Relaxed structures from a DFT study of a Si vacancy near the interface of SiO2 on Si(110)

They can include metastable forms and reference structures, such as a clean host or a free molecule. Learned potentials proposed many of the starting structures, and made any amorphous part.

A periodic cell (H6O73Si151, charge -2), relaxed in r2SCAN:
230
Lattice="10.8886 0 0 0 11.5491 0 -0.1241 0.8352 31.0585" pbc="T T T"
Si 1.542 4.123 0.528
Si 1.526 0.344 0.602
Si 7.946 2.185 0.639
Si 7.993 6.107 0.624
Si 2.881 6.071 0.698
Si 1.454 7.928 0.677
Si 2.748 9.895 0.706
Si 2.927 2.228 0.77
Si 6.695 4.165 0.848
Si 8.097 9.964 0.808
Si 6.646 0.238 0.852
Si 6.727 8.063 0.856
Si 9.521 2.226 2.437
Si 0.048 4.14 2.427
Si 9.54 6.067 2.443
Si 0.032 0.324 2.473
Si 0.014 7.983 2.552
Si 9.562 9.934 2.621
Si 4.086 6.073 2.71
Si 4.014 9.909 2.693
Si 5.359 0.28 2.77
Si 4.07 2.241 2.792
Si 5.419 4.152 2.779
Si 5.41 8.02 2.768
Si 8.191 2.217 4.447
Si 1.31 0.304 4.486
Si 1.297 4.15 4.477
Si 8.199 6.061 4.452
Si 1.308 7.985 4.537
Si 8.187 9.919 4.546
Si 6.823 0.293 4.584
Si 2.648 2.23 4.617
Si 6.844 4.144 4.602
Si 2.664 6.064 4.567
Si 6.836 7.989 4.604
Si 2.649 9.915 4.574
Si 10.856 0.285 6.419
Si 9.501 2.209 6.412
Si 10.848 4.136 6.425
Si 9.497 6.062 6.429
Si 5.416 0.281 6.479
Si 4.053 2.214 6.505
Si 5.428 4.129 6.488
Si 4.05 6.048 6.481
Si 5.42 7.969 6.495
Si 10.852 7.978 6.472
Si 4.054 9.903 6.472
Si 9.507 9.912 6.476
Si 1.329 0.27 8.342
Si 8.123 2.194 8.338
Si 6.761 0.269 8.4
Si 2.681 2.199 8.413
Si 1.312 4.123 8.371
Si 6.768 4.123 8.409
Si 2.687 6.038 8.401
Si 8.123 6.048 8.353
Si 1.326 7.964 8.401
Si 6.76 7.965 8.426
Si 2.69 9.887 8.394
Si 8.123 9.887 8.379
Si 10.832 11.801 10.239
Si 4.039 2.201 10.337
Si 9.478 2.183 10.262
Si 5.398 4.116 10.322
Si 10.819 4.115 10.291
Si 4.035 6.035 10.334
Si 9.462 6.045 10.292
Si 5.392 7.949 10.348
Si 10.841 7.948 10.326
Si 4.041 9.873 10.326
Si 9.474 9.873 10.297
Si 5.379 11.807 10.303
Si 1.345 11.803 12.12
Si 2.657 2.208 12.237
Si 8.089 2.167 12.173
Si 1.277 4.12 12.237
Si 6.745 4.105 12.246
Si 8.1 6.039 12.227
Si 2.661 9.856 12.231
Si 8.098 9.858 12.195
Si 6.725 11.793 12.22
Si 2.693 6.009 12.275
Si 1.315 7.932 12.266
Si 6.712 7.956 12.303
Si -0.026 11.77 13.983
Si 9.476 2.111 14.052
Si 10.777 4.071 14.142
Si 9.465 6.048 14.149
Si 9.469 9.873 14.082
Si 5.279 11.799 14.094
Si 3.971 2.192 14.198
Si 5.428 4.061 14.206
Si 4.046 6.003 14.232
Si -0.048 7.951 14.208
Si 3.941 9.879 14.212
Si 5.347 7.978 14.276
Si 6.675 11.744 15.927
Si 8.248 1.929 16.031
Si 8.068 6.105 16.039
Si 8.222 9.998 16.05
Si 1.118 11.816 16.027
Si 1.198 4.005 16.109
Si 6.928 4.011 16.064
Si 2.62 5.933 16.143
Si 2.631 2.118 16.16
Si 1.3 7.944 16.191
Si 6.707 8.054 16.227
Si 2.57 9.92 16.159
Si 9.749 11.788 16.937
Si 9.473 6.377 17.899
Si 5.448 11.698 17.93
Si 4.162 2.13 18.026
Si 5.606 4.015 17.985
Si 10.767 4.405 18.036
Si 4.077 5.871 18.025
Si 5.215 7.918 18.14
Si -0.072 8.259 18.12
Si 3.892 9.963 18.153
O 9.408 3.587 18.597
Si 10.121 10.477 18.758
O 6.752 3.94 19.218
O 8.5 5.974 19.216
O 6.546 11.569 19.172
H 3.35 2.16 19.285
O 0.982 4.268 19.26
O 3.178 5.767 19.422
Si 8.283 4.383 19.502
O 3.009 10.324 19.533
O 6.038 7.725 19.588
O 8.797 10.193 19.683
O 0.442 11.023 19.738
Si 1.909 5.183 20.213
Si 7.476 10.884 20.281
Si 0.433 7.834 20.396
Si 1.733 10.445 20.524
O 1.013 6.378 20.818
H 9.99 7.974 21.019
O 8.636 4.096 21.053
Si 6.115 8.224 21.103
O 1.395 8.964 21.099
O 6.69 9.737 21.118
O 7.938 12.051 21.303
O 2.408 4.312 21.472
O 4.647 8.268 21.813
O 1.938 11.404 21.809
O 6.99 7.227 22.065
O 4.918 3.962 22.314
O 3.155 2.006 22.477
Si 3.345 3.609 22.54
Si 8.834 4.612 22.554
O 9.235 6.184 22.702
Si 7.655 0.871 22.836
O 6.522 1.998 22.938
Si 2.073 0.932 22.998
Si 8.129 7.252 23.227
Si 6.087 3.487 23.339
O 10.004 3.756 23.252
O 7.401 4.418 23.312
O 0.699 1.682 23.421
Si 4.488 8.348 23.416
O 8.464 8.841 23.454
O 9.012 1.331 23.557
O 7.075 11.141 23.598
O 3.27 9.309 23.822
Si 10.215 2.318 23.961
O 4.142 6.872 24.016
H 0.475 9.364 23.987
O 2.958 4.04 24.066
O 5.871 8.904 24.065
Si 7.282 9.685 24.214
O 2.608 11.749 24.34
O 5.429 3.494 24.831
O 7.842 6.786 24.777
O 0.816 9.818 24.76
Si 2.384 10.22 24.822
Si 3.934 3.853 25.354
Si 3.594 6.732 25.54
O 10.146 2.536 25.573
O 1.998 7.011 25.6
O 7.637 9.901 25.779
O 10.271 7.133 25.893
Si 8.8 6.454 26.046
O 9.051 4.859 26.119
O 3.944 5.271 26.136
H 6.698 12.241 26.229
O 3.376 2.677 26.3
O 4.366 7.867 26.379
O 2.863 10.044 26.359
Si 9.481 3.432 26.748
Si 0.795 7.06 26.679
Si 6.801 10.888 26.776
O 5.337 10.274 26.977
Si 4.086 9.289 27.099
O 8.155 2.781 27.423
O 8.107 7.037 27.384
O 1.419 1.312 27.541
O 0.909 5.756 27.609
Si 2.7 2.282 27.708
O 0.995 8.297 27.682
O 10.505 3.596 27.993
O 7.507 10.926 28.226
O 9.906 12.051 28.325
O 2.214 3.641 28.448
O 9.691 9.454 28.51
O 3.764 1.48 28.63
Si 0.836 4.481 28.575
O 7.393 4.955 28.684
O 3.869 8.904 28.653
Si 0.586 12.136 28.724
O 5.942 2.846 28.847
Si 7.467 3.357 28.777
Si 7.42 6.555 28.764
O 5.909 7.141 28.854
Si 0.367 9.193 28.851
O 1.138 10.62 28.889
Si 8.959 10.85 28.886
Si 4.781 7.999 29.65
Si 4.822 2.067 29.704
O 0.728 1.352 30.143
O 8.318 2.93 30.097
O 0.613 4.899 30.119
O 8.308 6.995 30.057
O 0.492 8.533 30.315
O 3.787 7.005 30.45
O 8.875 10.954 30.487
O 5.548 0.907 30.559
O 5.554 9.012 30.634
H 3.556 10.727 30.614
O 4.019 3.059 30.693
H 5.622 5.049 30.764

A periodic cell (H6O73Si151, charge +1, net moment 1 μB), relaxed in r2SCAN:
230
Lattice="10.8886 0 0 0 11.5491 0 -0.1241 0.8352 31.0585" pbc="T T T"
Si 1.548 4.097 0.546
Si 1.521 0.327 0.604
Si 7.936 2.178 0.637
Si 7.96 6.096 0.626
Si 2.877 6.06 0.67
Si 1.448 7.91 0.661
Si 2.738 9.877 0.707
Si 2.928 2.204 0.789
Si 6.692 8.054 0.836
Si 8.089 9.939 0.794
Si 6.651 0.221 0.852
Si 6.675 4.147 0.851
Si 9.514 2.206 2.443
Si 0.04 4.122 2.443
Si 9.523 6.045 2.444
Si 0.022 0.301 2.488
Si 0.002 7.96 2.544
Si 9.551 9.91 2.62
Si 4.077 6.049 2.698
Si 4.003 9.889 2.699
Si 5.362 0.251 2.78
Si 4.068 2.207 2.811
Si 5.406 4.127 2.788
Si 5.395 8 2.768
Si 1.296 0.28 4.512
Si 8.192 2.196 4.462
Si 1.293 4.128 4.49
Si 8.195 6.041 4.458
Si 1.302 7.963 4.531
Si 6.828 0.269 4.593
Si 2.638 2.204 4.632
Si 6.84 4.121 4.604
Si 2.661 6.045 4.565
Si 6.833 7.969 4.602
Si 2.64 9.896 4.583
Si 8.189 9.897 4.563
Si 9.504 2.191 6.435
Si 9.499 6.044 6.434
Si 5.425 0.271 6.491
Si 10.857 0.267 6.47
Si 4.054 2.195 6.511
Si 5.431 4.115 6.495
Si 10.854 4.121 6.45
Si 4.057 6.036 6.476
Si 5.426 7.963 6.5
Si 10.858 7.962 6.475
Si 4.057 9.892 6.476
Si 9.508 9.89 6.505
Si 1.338 0.259 8.405
Si 6.77 0.266 8.418
Si 2.697 2.188 8.432
Si 8.137 2.188 8.371
Si 1.335 4.112 8.394
Si 6.774 4.11 8.415
Si 2.703 6.034 8.412
Si 8.128 6.038 8.363
Si 1.343 7.96 8.396
Si 6.766 7.96 8.437
Si 2.705 9.886 8.411
Si 8.126 9.887 8.418
Si 9.501 2.18 10.302
Si -0.031 4.11 10.331
Si 5.415 4.106 10.337
Si 9.5 6.033 10.281
Si -0.032 7.96 10.318
Si 4.054 9.881 10.347
Si 9.488 9.878 10.342
Si -0.03 11.799 10.342
Si 5.41 11.808 10.341
Si 4.046 2.185 10.361
Si 4.051 6.029 10.352
Si 5.412 7.955 10.374
Si 8.139 2.166 12.232
Si 6.784 4.102 12.246
Si 8.149 6.026 12.208
Si 2.659 2.183 12.27
Si 1.307 4.114 12.294
Si 2.676 6.036 12.273
Si 6.776 7.94 12.309
Si 1.32 7.96 12.253
Si 2.688 9.874 12.27
Si 8.14 9.873 12.284
Si 1.319 11.796 12.292
Si 6.772 11.797 12.257
Si 5.36 4.103 14.12
Si 9.527 6.046 14.113
Si 5.37 11.807 14.148
Si 4.019 2.18 14.179
Si 9.504 2.151 14.162
Si -0.05 4.073 14.248
Si 3.989 6.014 14.235
Si -0.01 7.969 14.203
Si 4.057 9.858 14.196
Si 9.507 9.889 14.213
Si 5.403 7.933 14.251
Si 0.007 11.798 14.266
Si 7.999 6.024 15.887
Si 8.068 2.175 15.98
Si 6.717 4.074 16.014
Si 1.357 7.926 16.134
Si 8.127 9.984 16.121
Si 6.715 11.837 16.057
Si 2.766 2.165 16.165
Si 2.613 5.903 16.186
Si 2.757 9.828 16.152
Si 1.431 11.759 16.188
Si 1.213 3.966 16.258
Si 6.717 8.051 16.257
Si 9.078 6.69 17.748
Si 5.579 4.098 18.046
Si 10.763 8.223 17.951
Si 9.507 10.267 18.017
Si 5.46 11.783 18.037
Si 4.178 2.196 18.092
Si 4.036 5.908 18.064
Si 5.259 7.908 18.201
Si 4.011 9.95 18.166
Si 0.421 11.799 18.334
Si 0.102 3.442 18.354
O 9.389 3.793 18.468
O 0.193 1.853 18.685
O 6.801 4.098 19.183
O 8.547 6.123 19.168
H 3.294 2.225 19.299
O 6.465 11.72 19.337
O 3.084 5.797 19.397
O 8.599 10.16 19.385
O 0.882 4.303 19.486
Si 8.331 4.519 19.475
O 3.079 10.269 19.502
O 6.089 7.641 19.611
Si 1.649 10.726 20.158
Si 1.835 5.337 20.301
Si 0.21 7.993 20.269
Si 7.455 10.866 20.283
O 0.985 6.644 20.716
O 0.968 9.354 20.709
H 9.764 7.994 20.879
O 8.745 4.235 20.987
Si 6.118 8.179 21.132
O 6.682 9.697 21.082
O 8.105 11.912 21.322
O 1.742 11.664 21.468
O 2.365 4.63 21.632
O 4.63 8.209 21.776
O 6.995 7.199 22.086
O 3 2.148 22.307
O 4.873 3.993 22.272
Si 8.842 4.661 22.547
Si 3.293 3.715 22.558
O 6.544 2.023 22.701
O 9.251 6.228 22.721
Si 7.655 0.862 22.799
Si 1.976 1.005 22.811
Si 6.076 3.47 23.238
O 9.973 3.764 23.239
O 7.374 4.434 23.206
Si 8.129 7.277 23.263
O 0.628 1.684 23.383
Si 4.434 8.314 23.385
O 8.399 8.878 23.443
O 8.941 1.364 23.602
O 6.981 11.176 23.557
O 3.16 9.222 23.722
Si 10.172 2.33 23.97
O 4.137 6.835 23.996
O 5.8 8.931 24.019
O 2.619 11.711 24.034
O 2.972 4.014 24.119
Si 7.205 9.723 24.191
O 0.749 10.045 24.584
O 5.458 3.403 24.746
Si 2.348 10.245 24.682
O 7.865 6.801 24.803
H 0.303 9.232 24.833
Si 4.004 3.813 25.361
Si 3.635 6.696 25.54
O 10.144 2.552 25.576
O 2.026 6.921 25.643
O 7.583 9.936 25.744
O 10.308 7.162 25.906
O 9.089 4.88 26.137
O 4.067 5.247 26.12
Si 8.832 6.472 26.071
O 2.881 10.07 26.212
H 6.705 0.737 26.265
O 3.447 2.657 26.331
O 4.373 7.886 26.332
Si 0.825 7.031 26.718
Si 9.485 3.439 26.761
Si 6.781 10.918 26.778
Si 4.067 9.317 27.03
O 5.308 10.321 26.963
O 8.147 2.802 27.425
O 8.135 7.048 27.406
O 1.423 1.327 27.544
O 1.041 8.328 27.645
Si 2.716 2.282 27.718
O 0.866 5.776 27.703
O 10.511 3.571 28.006
O 7.511 10.898 28.219
O 9.906 12.048 28.337
O 2.227 3.652 28.442
O 9.719 9.449 28.485
Si 0.83 4.454 28.607
O 3.848 8.92 28.592
O 3.748 1.468 28.666
O 7.362 4.963 28.693
Si 0.589 12.143 28.722
Si 7.455 3.366 28.78
Si 7.407 6.563 28.763
O 5.901 7.164 28.835
Si 0.395 9.2 28.829
O 5.939 2.832 28.866
O 1.156 10.631 28.889
Si 8.965 10.831 28.874
Si 4.752 8.019 29.603
Si 4.82 2.053 29.72
O 8.312 2.941 30.103
O 8.285 6.991 30.072
O 0.725 1.349 30.154
O 0.6 4.832 30.162
O 0.512 8.521 30.29
O 3.758 7.022 30.412
O 8.874 10.907 30.483
O 5.541 0.889 30.576
O 5.514 9.013 30.626
H 3.559 10.709 30.626
O 4.025 3.042 30.726
H 5.588 5.038 30.78

A periodic cell (H6O73Si151), relaxed in r2SCAN:
230
Lattice="10.8886 0 0 0 11.5491 0 -0.1241 0.8352 31.0585" pbc="T T T"
Si 1.541 4.095 0.546
Si 1.518 0.326 0.61
Si 7.936 2.176 0.636
Si 7.956 6.093 0.631
Si 2.872 6.058 0.672
Si 1.442 7.909 0.663
Si 2.735 9.875 0.711
Si 2.925 2.204 0.791
Si 6.688 8.052 0.841
Si 8.086 9.936 0.798
Si 6.648 0.218 0.852
Si 6.671 4.143 0.853
Si 9.51 2.202 2.442
Si 0.037 4.118 2.445
Si 9.518 6.04 2.447
Si 0.019 0.297 2.491
Si -0.001 7.955 2.546
Si 9.547 9.905 2.623
Si 4.072 6.044 2.7
Si 4 9.884 2.702
Si 5.359 0.247 2.78
Si 4.063 2.203 2.813
Si 5.403 4.122 2.79
Si 5.391 7.995 2.772
Si 1.291 0.272 4.516
Si 8.189 2.189 4.461
Si 1.289 4.121 4.494
Si 8.191 6.034 4.463
Si 1.297 7.956 4.534
Si 6.823 0.262 4.595
Si 2.636 2.196 4.635
Si 6.836 4.114 4.607
Si 2.658 6.038 4.568
Si 6.828 7.962 4.607
Si 2.637 9.889 4.587
Si 8.185 9.89 4.567
Si 9.498 2.182 6.434
Si 9.494 6.034 6.439
Si 5.423 0.261 6.494
Si 10.853 0.258 6.473
Si 4.05 2.186 6.515
Si 5.428 4.105 6.499
Si 10.851 4.111 6.454
Si 4.053 6.027 6.482
Si 5.423 7.953 6.506
Si 10.854 7.952 6.479
Si 4.052 9.883 6.481
Si 9.502 9.88 6.51
Si 1.333 0.248 8.408
Si 6.766 0.254 8.422
Si 2.693 2.176 8.435
Si 8.136 2.175 8.372
Si 1.33 4.101 8.4
Si 6.77 4.097 8.421
Si 2.7 6.022 8.418
Si 8.124 6.025 8.369
Si 1.339 7.948 8.401
Si 6.762 7.947 8.445
Si 2.701 9.873 8.415
Si 8.123 9.874 8.425
Si 9.493 2.165 10.306
Si -0.035 4.093 10.337
Si 5.411 4.093 10.342
Si 9.494 6.017 10.288
Si -0.035 7.942 10.324
Si 9.487 9.863 10.348
Si -0.033 11.787 10.345
Si 5.406 11.794 10.344
Si 4.042 2.171 10.363
Si 4.045 6.013 10.361
Si 5.408 7.94 10.383
Si 4.05 9.867 10.352
Si 8.147 2.152 12.241
Si 6.78 4.079 12.249
Si 8.144 6.006 12.216
Si 2.654 2.169 12.271
Si 1.295 4.093 12.305
Si 2.679 6.011 12.29
Si 1.322 7.937 12.257
Si 6.777 7.925 12.316
Si 2.683 9.855 12.274
Si 8.136 9.863 12.289
Si 1.315 11.781 12.296
Si 6.768 11.789 12.256
Si 9.526 6.021 14.122
Si 9.42 2.126 14.215
Si 4.027 2.165 14.169
Si 10.807 4.024 14.245
Si 5.398 4.069 14.156
Si 4.011 5.981 14.248
Si -0.02 7.952 14.198
Si 4.059 9.845 14.194
Si 9.511 9.881 14.215
Si 5.375 11.788 14.155
Si 5.406 7.915 14.261
Si -0.017 11.813 14.253
Si 7.987 5.953 15.887
Si 6.82 3.918 16
Si 6.763 11.901 16.015
Si 1.352 7.917 16.126
Si 2.739 9.828 16.138
Si 8.105 9.996 16.105
Si 2.768 2.16 16.152
Si 1.208 3.953 16.245
Si 2.61 5.89 16.186
Si 1.415 11.766 16.172
Si 8.313 2.091 16.273
Si 6.743 8.028 16.256
Si 9.048 6.699 17.727
Si 10.736 8.24 17.918
Si 5.621 4.076 17.991
Si 4.073 5.888 18.04
Si 9.498 10.305 17.991
Si 5.478 11.778 17.977
Si 4.194 2.189 18.07
Si 4.013 9.959 18.135
Si 5.259 7.909 18.177
Si 0.411 11.824 18.322
Si 0.135 3.454 18.355
O 9.461 3.896 18.537
O 0.221 1.87 18.723
O 6.817 4.101 19.166
O 8.495 6.18 19.163
H 3.313 2.212 19.28
O 6.441 11.705 19.318
O 3.175 5.784 19.418
O 8.602 10.176 19.372
O 0.979 4.29 19.468
Si 8.328 4.571 19.478
O 3.093 10.287 19.483
O 6.066 7.655 19.609
Si 1.657 10.743 20.127
Si 0.229 8.002 20.223
Si 1.891 5.348 20.28
Si 7.448 10.875 20.257
O 1.03 6.661 20.657
O 0.978 9.366 20.678
H 9.8 7.98 20.873
O 8.704 4.293 21.006
Si 6.115 8.195 21.122
O 6.698 9.704 21.085
O 8.085 11.93 21.303
O 1.757 11.663 21.462
O 2.377 4.672 21.651
O 4.632 8.234 21.782
O 6.987 7.217 22.094
O 3.001 2.169 22.304
O 4.878 4.015 22.293
Si 3.294 3.735 22.559
Si 8.835 4.687 22.56
O 6.545 2.044 22.707
Si 7.652 0.878 22.779
Si 1.981 1.015 22.793
O 9.25 6.25 22.754
O 9.973 3.779 23.231
O 7.379 4.449 23.249
Si 6.08 3.487 23.252
Si 8.119 7.3 23.269
O 0.632 1.694 23.374
Si 4.434 8.332 23.386
O 8.394 8.898 23.452
O 8.945 1.373 23.58
O 6.979 11.2 23.555
O 3.153 9.229 23.731
Si 10.172 2.341 23.951
O 4.141 6.852 24
O 5.791 8.957 24.033
O 2.621 11.729 24.03
O 2.97 4.02 24.126
Si 7.199 9.748 24.189
O 0.748 10.066 24.598
Si 2.349 10.265 24.68
O 5.457 3.408 24.761
O 7.85 6.829 24.814
H 0.313 9.231 24.788
Si 4.002 3.821 25.365
Si 3.631 6.706 25.538
O 10.134 2.562 25.561
O 2.021 6.927 25.64
O 7.579 9.964 25.744
O 10.302 7.167 25.91
O 9.077 4.89 26.132
O 4.062 5.258 26.123
Si 8.821 6.484 26.07
O 2.884 10.091 26.213
H 6.684 0.754 26.281
O 3.444 2.668 26.339
O 4.362 7.895 26.34
Si 9.479 3.447 26.748
Si 0.821 7.038 26.716
Si 6.775 10.933 26.783
Si 4.061 9.328 27.034
O 5.308 10.324 26.979
O 8.145 2.808 27.42
O 8.133 7.053 27.413
O 1.419 1.333 27.546
O 1.039 8.334 27.644
Si 2.712 2.288 27.722
O 0.868 5.785 27.705
O 10.507 3.582 27.993
O 7.51 10.911 28.222
O 9.904 12.054 28.342
O 2.22 3.656 28.447
O 9.716 9.454 28.484
Si 0.824 4.46 28.606
O 3.842 8.927 28.596
O 3.743 1.47 28.667
O 7.353 4.965 28.689
Si 0.587 12.147 28.725
Si 7.452 3.368 28.777
Si 7.401 6.565 28.766
O 5.895 7.167 28.836
Si 0.393 9.204 28.829
O 5.936 2.831 28.863
O 1.154 10.635 28.887
Si 8.963 10.837 28.877
Si 4.746 8.023 29.605
Si 4.818 2.054 29.721
O 8.309 2.942 30.099
O 8.279 6.988 30.075
O 0.724 1.351 30.156
O 0.59 4.833 30.161
O 0.509 8.524 30.288
O 3.752 7.024 30.41
O 8.872 10.906 30.486
O 5.539 0.888 30.573
O 5.512 9.013 30.627
H 3.551 10.707 30.627
O 4.023 3.042 30.726
H 5.589 5.035 30.778

A periodic cell (H6O73Si151, charge +1, net moment 1 μB), relaxed in HSE06:
230
Lattice="10.8886 0 0 0 11.5491 0 -0.1241 0.8352 31.0585" pbc="T T T"
Si 1.527 0.324 0.637
Si 1.549 4.094 0.56
Si 7.957 6.098 0.644
Si 7.937 2.184 0.665
Si 2.876 6.061 0.684
Si 1.449 7.911 0.686
Si 2.74 9.875 0.742
Si 2.93 2.205 0.814
Si 8.076 9.942 0.811
Si 6.645 0.229 0.874
Si 6.675 4.15 0.877
Si 6.686 8.053 0.856
Si 0.019 0.301 2.509
Si 9.515 2.208 2.464
Si 0.038 4.124 2.454
Si 9.521 6.045 2.459
Si -0.002 7.961 2.561
Si 9.548 9.911 2.63
Si 4.076 6.048 2.712
Si 4.005 9.889 2.727
Si 5.36 0.253 2.802
Si 4.072 2.21 2.831
Si 5.407 4.13 2.811
Si 5.392 7.999 2.787
Si 1.295 0.28 4.527
Si 8.192 2.197 4.476
Si 1.291 4.13 4.5
Si 8.195 6.041 4.47
Si 1.3 7.963 4.543
Si 6.83 0.269 4.608
Si 2.635 2.205 4.644
Si 6.843 4.122 4.621
Si 2.658 6.046 4.575
Si 6.834 7.968 4.615
Si 2.637 9.896 4.602
Si 8.189 9.897 4.572
Si 9.505 2.192 6.443
Si 9.5 6.044 6.44
Si 5.424 0.272 6.499
Si 10.856 0.268 6.479
Si 4.054 2.196 6.518
Si 5.428 4.116 6.503
Si 10.854 4.122 6.457
Si 4.057 6.037 6.482
Si 5.425 7.963 6.508
Si 10.857 7.962 6.483
Si 4.058 9.893 6.487
Si 9.508 9.89 6.511
Si 1.339 0.259 8.409
Si 6.77 0.266 8.421
Si 2.697 2.188 8.435
Si 8.135 2.188 8.372
Si 1.336 4.112 8.396
Si 6.773 4.111 8.418
Si 2.703 6.035 8.414
Si 8.126 6.038 8.364
Si 1.345 7.961 8.399
Si 6.766 7.96 8.441
Si 2.705 9.886 8.416
Si 8.124 9.887 8.42
Si 9.501 2.18 10.297
Si -0.031 4.11 10.329
Si 5.414 4.106 10.335
Si 9.5 6.033 10.276
Si -0.034 7.96 10.314
Si 4.056 9.881 10.347
Si 9.488 9.878 10.338
Si -0.033 11.799 10.339
Si 5.41 11.808 10.339
Si 4.047 2.185 10.358
Si 4.053 6.03 10.351
Si 5.413 7.955 10.375
Si 8.139 2.166 12.223
Si 6.787 4.102 12.237
Si 8.151 6.026 12.2
Si 1.321 7.96 12.243
Si 2.657 2.182 12.261
Si 1.309 4.114 12.287
Si 2.676 6.038 12.266
Si 6.779 7.939 12.306
Si 2.686 9.874 12.262
Si 8.141 9.872 12.278
Si 1.319 11.796 12.283
Si 6.775 11.796 12.251
Si 9.511 2.151 14.142
Si 5.357 4.104 14.102
Si 9.532 6.048 14.1
Si 5.369 11.803 14.133
Si 4.024 2.178 14.162
Si -0.047 4.074 14.237
Si 3.989 6.016 14.224
Si 5.401 7.935 14.242
Si -0.008 7.97 14.189
Si 4.054 9.857 14.183
Si 9.512 9.888 14.202
Si 0.009 11.797 14.254
Si 8.065 2.173 15.949
Si 7.988 6.029 15.856
Si 6.72 4.074 15.984
Si 6.716 11.832 16.035
Si 2.773 2.163 16.144
Si 1.356 7.924 16.119
Si 2.753 9.826 16.136
Si 8.129 9.982 16.106
Si 1.223 3.961 16.24
Si 2.614 5.902 16.172
Si 6.71 8.056 16.246
Si 1.436 11.761 16.171
Si 9.07 6.69 17.715
Si 10.756 8.229 17.927
Si 5.589 4.095 18.012
Si 4.045 5.901 18.045
Si 9.508 10.274 17.999
Si 5.464 11.78 18.013
Si 4.191 2.195 18.063
Si 4.005 9.956 18.148
Si 5.251 7.91 18.195
Si 0.114 3.441 18.335
Si 0.421 11.801 18.311
O 9.409 3.819 18.444
O 0.181 1.851 18.654
O 6.813 4.095 19.143
O 8.538 6.129 19.131
H 3.317 2.229 19.273
O 6.462 11.709 19.315
Si 8.335 4.526 19.446
O 3.106 5.766 19.381
O 8.613 10.184 19.372
O 0.905 4.287 19.466
O 3.077 10.294 19.478
O 6.068 7.646 19.608
Si 1.645 10.731 20.136
Si 0.221 7.987 20.238
Si 1.85 5.326 20.279
Si 7.457 10.871 20.266
O 1.005 6.641 20.666
O 0.977 9.349 20.667
H 9.784 7.978 20.864
O 8.738 4.248 20.96
Si 6.12 8.184 21.128
O 6.697 9.692 21.059
O 8.085 11.922 21.311
O 1.714 11.657 21.455
O 2.362 4.636 21.623
O 4.641 8.223 21.783
O 6.997 7.207 22.083
O 2.955 2.147 22.284
O 4.853 3.961 22.261
Si 3.273 3.703 22.547
Si 8.819 4.652 22.525
O 6.529 2.006 22.714
O 9.235 6.213 22.714
Si 7.64 0.848 22.795
Si 1.945 0.998 22.798
Si 6.057 3.456 23.229
O 9.934 3.739 23.218
O 7.347 4.427 23.17
Si 8.126 7.269 23.264
O 0.599 1.671 23.378
Si 4.442 8.32 23.39
O 8.405 8.865 23.445
O 6.972 11.153 23.536
O 8.922 1.34 23.607
O 3.186 9.248 23.723
Si 10.144 2.317 23.965
O 4.112 6.849 23.996
O 5.815 8.908 24.028
O 2.603 11.719 24.02
O 2.962 3.998 24.108
Si 7.213 9.712 24.187
O 0.768 10.032 24.592
O 5.446 3.405 24.737
Si 2.362 10.256 24.683
O 7.876 6.794 24.806
H 0.335 9.216 24.841
Si 3.992 3.811 25.351
Si 3.618 6.7 25.539
O 10.116 2.557 25.568
O 2.013 6.923 25.66
O 7.597 9.947 25.733
O 10.303 7.154 25.937
O 9.077 4.879 26.15
O 4.053 5.247 26.1
Si 8.826 6.469 26.085
O 2.905 10.084 26.208
H 6.699 0.737 26.26
O 3.438 2.662 26.329
O 4.361 7.882 26.335
Si 0.82 7.035 26.743
Si 9.482 3.442 26.767
Si 6.794 10.919 26.771
Si 4.08 9.317 27.031
O 5.331 10.304 26.962
O 8.12 7.042 27.416
O 8.158 2.808 27.457
O 1.439 1.324 27.577
Si 2.725 2.289 27.726
O 0.875 5.791 27.736
O 1.035 8.334 27.663
O 10.528 3.581 27.993
O 7.534 10.907 28.203
O 2.234 3.66 28.44
O 9.924 12.047 28.371
O 9.726 9.454 28.518
Si 0.839 4.457 28.615
O 3.868 8.924 28.593
O 3.771 1.491 28.666
O 7.368 4.967 28.719
Si 7.468 3.374 28.812
Si 7.404 6.564 28.781
Si 0.605 12.139 28.753
O 5.954 2.843 28.904
O 5.898 7.158 28.855
Si 0.401 9.203 28.854
O 1.167 10.628 28.913
Si 8.97 10.837 28.89
Si 4.753 8.021 29.615
Si 4.824 2.067 29.741
O 8.32 2.957 30.136
O 8.276 6.993 30.091
O 0.742 1.337 30.185
O 0.612 4.815 30.174
O 0.522 8.528 30.313
O 3.749 7.036 30.424
O 8.841 10.912 30.493
O 5.534 0.904 30.603
O 5.515 9.005 30.643
O 4.016 3.045 30.743
H 3.563 10.707 30.665
H 5.585 5.036 30.809
